Relaxed surfaces of SrZr3N4 (R-3m)

Miller indices refer to the conventional cell with roughly a = 3.3 Å, c = 33.3 Å. A slab's termination, or an adsorbate's site, needn't be the most stable one. Unless it was free, the lattice is the bulk crystal's, which may come from another functional.

A (01-18) slab (20 N, 5 Sr and 15 Zr atoms), relaxed in r2SCAN:
40
Lattice="3.2972 0 0 0 13.5679 0 0 0 25.2935" pbc="T T F"
Sr 1.649 5.665 7.642
N 0 3.457 7.75
N 0 0.345 7.964
Zr 1.649 2.074 7.963
N 0 10.754 8.005
N 0 7.667 8.078
Zr 1.649 12.321 8.139
Zr 1.649 9.153 8.196
N 1.649 1.963 10.052
Zr 0 0.432 10.286
Sr 0 4.013 10.251
Zr 0 7.418 10.329
N 1.649 9.104 10.328
N 1.649 12.402 10.282
N 1.649 5.986 10.369
Zr 0 10.771 10.368
N 0 0.354 12.489
Sr 1.649 2.35 12.647
N 0 7.508 12.588
Zr 1.649 9.134 12.647
Zr 1.649 12.397 12.57
Zr 1.649 5.87 12.723
N 0 10.76 12.705
N 0 4.346 12.804
Zr 0 7.497 14.925
N 1.649 12.282 14.925
Sr 0 0.687 15.042
Zr 0 4.268 15.007
N 1.649 5.866 15.011
N 1.649 9.164 14.965
Zr 0 10.85 14.964
N 1.649 2.737 15.242
Zr 1.649 9.115 17.098
Zr 1.649 5.946 17.154
N 0 10.601 17.215
Zr 1.649 2.626 17.331
N 0 4.355 17.329
N 0 7.513 17.288
N 0 1.243 17.543
Sr 1.649 12.603 17.652

A (0001) slab (8 N, 2 Sr and 6 Zr atoms), relaxed in r2SCAN:
16
Lattice="3.2972 0 0 0 5.711 0 0 0 26.6297" pbc="T T F"
Sr 0 5.596 7.847
N 1.649 0.876 9.478
N 0 3.869 9.628
Zr 0 1.948 10.543
Zr 1.649 4.736 10.684
N 0 0.032 12.023
N 1.649 2.825 11.978
Zr 1.649 0.952 13.315
Zr 0 3.807 13.315
N 0 1.872 14.607
N 1.649 4.789 14.652
Zr 1.649 2.879 15.946
Zr 0 5.667 16.087
N 0 3.746 17.001
N 1.649 1.027 17.151
Sr 0 2.019 18.783

A (0 1 -1 11) slab (40 N, 10 Sr and 30 Zr atoms), relaxed in r2SCAN:
80
Lattice="6.5945 0 0 1.6486 15.3535 0 0 0 25.8426" pbc="T T F"
Sr 6.594 0.693 7.216
N 1.594 2.241 8.269
N 5.001 2.242 8.269
Zr 3.297 3.509 8.529
Zr 6.595 3.659 8.616
N 1.666 5.186 8.667
N 4.929 5.186 8.668
Zr 3.298 6.668 9.035
Zr 6.595 6.707 9.049
N 1.649 8.248 9.099
N 4.946 8.245 9.103
Zr 3.295 9.906 9.332
Zr 6.596 9.917 9.335
N 1.65 11.297 9.33
N 4.945 11.296 9.31
Sr 3.312 13.398 9.398
Sr 6.58 13.403 9.403
N 6.594 0.056 10.055
N 3.298 0.047 10.216
Zr 1.662 1.437 10.296
Zr 4.933 1.438 10.296
N 3.298 3.155 10.635
N 6.594 3.173 10.68
Zr 1.652 4.818 10.993
Zr 4.943 4.818 10.993
N 3.298 6.405 11.185
N 6.594 6.412 11.192
Zr 1.649 7.968 11.408
Zr 4.946 7.971 11.408
N 3.299 9.512 11.396
N 6.593 9.513 11.399
Sr 1.649 11.5 11.84
Sr 4.945 11.502 11.836
N 3.294 13.42 12.194
N 6.598 13.42 12.195
Zr 1.649 14.898 12.382
Zr 4.945 14.89 12.382
N 1.64 1.22 12.564
N 4.955 1.22 12.565
Zr 3.297 2.804 12.91
Zr 6.595 2.813 12.932
N 1.657 4.397 13.278
N 4.937 4.397 13.278
Zr 3.297 6.073 13.461
Zr 6.595 6.08 13.46
N 1.652 7.551 13.648
N 4.942 7.551 13.648
Sr 3.297 9.47 14.003
Sr 6.595 9.468 14.006
N 1.647 11.459 14.446
N 4.947 11.457 14.444
Zr 3.297 13.002 14.435
Zr 6.595 13 14.435
N 1.648 14.566 14.657
N 4.947 14.558 14.651
Zr 1.645 0.8 14.849
Zr 4.949 0.799 14.849
N 3.297 2.444 15.162
N 6.594 2.462 15.207
Zr 1.636 4.18 15.547
Zr 4.959 4.179 15.547
N 6.594 5.57 15.627
N 3.297 5.561 15.787
Sr 1.634 7.572 16.444
Sr 4.961 7.567 16.44
N 3.296 9.674 16.513
N 6.595 9.674 16.533
Zr 1.651 11.065 16.511
Zr 4.944 11.054 16.507
N 3.297 12.722 16.743
N 6.594 12.726 16.739
Zr 1.648 14.302 16.808
Zr 4.946 14.264 16.794
N 1.631 0.431 17.176
N 4.962 0.431 17.175
Zr 3.297 1.959 17.226
Zr 6.595 2.108 17.313
N 1.703 3.376 17.573
N 4.89 3.375 17.574
Sr 3.297 4.924 18.626

A (0 1 -1 14) slab (48 N, 12 Sr and 36 Zr atoms), relaxed in r2SCAN:
96
Lattice="6.5945 0 0 0 17.4263 0 0 0 26.7612" pbc="T T F"
Sr 0 6.231 7.332
N 0.01 8.619 7.83
N 3.311 8.67 7.846
Zr 1.657 9.883 8.198
Zr 4.962 9.881 8.18
Sr 3.305 4.786 8.408
N 0.008 11.527 8.533
N 3.315 11.535 8.536
Zr 1.657 12.973 9.049
Zr 4.96 12.971 9.038
N 0.01 14.499 9.293
N 3.31 14.495 9.303
N 1.657 6.354 9.465
N 4.96 6.355 9.466
Zr 3.31 7.731 9.75
Zr 1.661 16.142 9.719
Zr 4.958 16.137 9.72
N 0.013 0.078 9.867
N 3.309 0.09 9.854
Zr 0.022 7.8 9.944
Sr 1.621 2.164 10.224
Sr 4.998 2.158 10.218
N 1.684 9.329 10.274
N 4.939 9.346 10.262
Zr 0.022 10.886 10.798
Zr 3.293 10.868 10.789
N 3.311 4.058 11.058
N 4.948 12.452 11.128
N 0.016 4.042 11.245
N 1.669 12.452 11.153
Zr 1.644 5.469 11.468
Zr 4.988 5.459 11.453
Zr 0.021 13.973 11.557
Zr 3.302 13.99 11.566
N 1.665 15.504 11.726
N 4.954 15.501 11.723
N 0.013 7.072 12.037
N 3.303 7.124 12.017
Sr 0.012 17.41 12.4
Sr 3.311 17.423 12.385
Zr 1.652 8.711 12.501
Zr 4.963 8.694 12.526
N 1.663 1.853 12.984
N 4.959 1.853 12.965
N 0.019 10.243 13.029
N 3.302 10.237 13.016
Zr 0.006 3.305 13.289
Zr 3.32 3.303 13.286
Zr 4.965 11.85 13.416
Zr 1.651 11.852 13.419
N 1.669 4.918 13.689
N 4.953 4.912 13.676
N 0.012 13.302 13.74
N 3.308 13.302 13.721
Zr 3.319 6.444 14.204
Zr 0.008 6.46 14.179
Sr 1.66 15.158 14.32
Sr 4.959 15.171 14.305
N 1.668 8.031 14.688
N 4.958 8.082 14.668
N 0.017 17.081 14.982
N 3.306 17.078 14.978
Zr 1.669 1.164 15.139
Zr 4.95 1.182 15.147
Zr 3.327 9.686 15.237
Zr 6.577 9.695 15.252
N 4.956 11.113 15.46
N 0.023 2.703 15.577
N 3.302 2.703 15.552
N 1.661 11.097 15.647
Zr 1.678 4.287 15.916
Zr 4.949 4.269 15.907
N 0.032 5.809 16.443
N 3.287 5.825 16.431
Sr 3.35 12.991 16.481
Sr 6.568 12.997 16.487
Zr 4.949 7.355 16.761
N 4.958 15.077 16.838
N 1.662 15.065 16.851
Zr 1.661 7.424 16.955
Zr 0.013 16.445 16.985
Zr 3.31 16.439 16.986
N 0.011 8.8 17.239
N 3.314 8.801 17.24
N 1.661 0.66 17.402
N 4.962 0.656 17.412
Zr 0.011 2.184 17.667
Zr 3.314 2.182 17.656
N 1.656 3.62 18.169
N 4.963 3.628 18.172
Sr 1.666 10.369 18.297
Zr 0.009 5.274 18.525
Zr 3.314 5.271 18.507
N 1.66 6.485 18.859
N 4.961 6.536 18.875
Sr 4.971 8.924 19.373

A (01-15) slab (32 N, 8 Sr and 24 Zr atoms), relaxed in r2SCAN:
64
Lattice="3.2972 0 0 0 24.393 0 0 0 25.9165" pbc="T T F"
Sr 0 24.019 7.177
N 0 9.699 7.827
N 1.649 22.287 7.98
Zr 1.649 8.62 8.221
Zr 0 20.931 8.56
N 0 6.822 8.737
N 1.649 19.349 8.849
Zr 1.649 5.452 9.182
Zr 0 17.844 9.306
N 1.649 16.279 9.433
N 0 3.902 9.479
Sr 0 11.267 9.723
Zr 0 14.73 9.836
Zr 1.649 2.311 9.854
N 1.649 13.304 9.983
N 0 0.91 10.127
N 1.649 9.02 10.352
Sr 1.649 23.354 10.354
N 0 21.314 10.617
Zr 0 7.654 10.889
Zr 1.649 19.85 11.126
N 1.649 6.007 11.22
N 0 18.292 11.428
Zr 0 4.387 11.726
Zr 1.649 16.71 11.746
N 1.649 2.776 11.935
N 0 15.05 11.897
Zr 1.649 13.382 12.248
Zr 0 1.221 12.43
N 0 11.957 12.517
Sr 1.649 10 12.761
N 1.649 24.165 12.861
N 0 7.967 13.056
Sr 0 22.133 13.155
N 1.649 20.176 13.399
Zr 1.649 6.518 13.487
Zr 0 18.751 13.668
N 0 4.964 13.982
N 1.649 17.082 14.019
Zr 1.649 3.353 14.191
Zr 0 15.423 14.171
N 1.649 13.84 14.488
N 0 1.733 14.696
Zr 0 12.283 14.79
Zr 1.649 0.086 15.027
N 1.649 10.818 15.299
Sr 0 8.778 15.562
N 0 23.113 15.565
N 1.649 6.829 15.79
N 0 18.828 15.933
Zr 0 5.429 16.063
Zr 1.649 17.403 16.08
Sr 1.649 20.866 16.194
N 1.649 3.838 16.437
N 0 15.853 16.483
Zr 1.649 14.289 16.611
Zr 0 2.288 16.734
N 0 12.784 17.068
N 1.649 0.918 17.18
Zr 1.649 11.202 17.357
Zr 0 23.513 17.695
N 0 9.846 17.937
N 1.649 22.434 18.089
Sr 1.649 8.113 18.739

A (01-15) slab (16 N, 4 Sr and 12 Zr atoms), relaxed in r2SCAN with the first 12 atoms held:
32
Lattice="3.2972 0 0 1.6486 12.1965 0 0 0 25.7408" pbc="T T F"
Zr 3.297 7.622 10.93
N 1.649 6.013 11.282
Zr 3.297 4.427 11.644
N 1.649 2.841 12.005
Zr 3.297 1.232 12.357
N 3.297 11.993 12.783
Sr 1.649 9.968 12.958
N 3.297 7.943 13.134
Zr 1.649 6.508 13.559
N 3.297 4.899 13.911
Zr 1.649 3.313 14.273
N 3.297 1.727 14.634
Sr 1.649 11.304 6.473
N 3.297 9.892 7.655
Zr 1.649 8.569 8.364
N 3.297 7.008 8.694
Zr 1.649 5.516 9.177
N 3.297 3.937 9.405
Zr 1.649 2.41 9.867
Sr 3.297 11.191 10.025
N 3.297 0.996 10.162
N 1.649 9.091 10.402
Zr 1.649 0.076 14.961
N 1.649 10.886 15.448
N 1.649 6.716 15.771
Zr 3.297 5.311 16.01
Sr 3.297 8.729 16.004
N 1.649 3.795 16.515
Zr 3.297 2.227 16.726
N 1.649 0.834 17.133
Zr 1.649 11.256 17.608
N 3.297 10.166 17.974
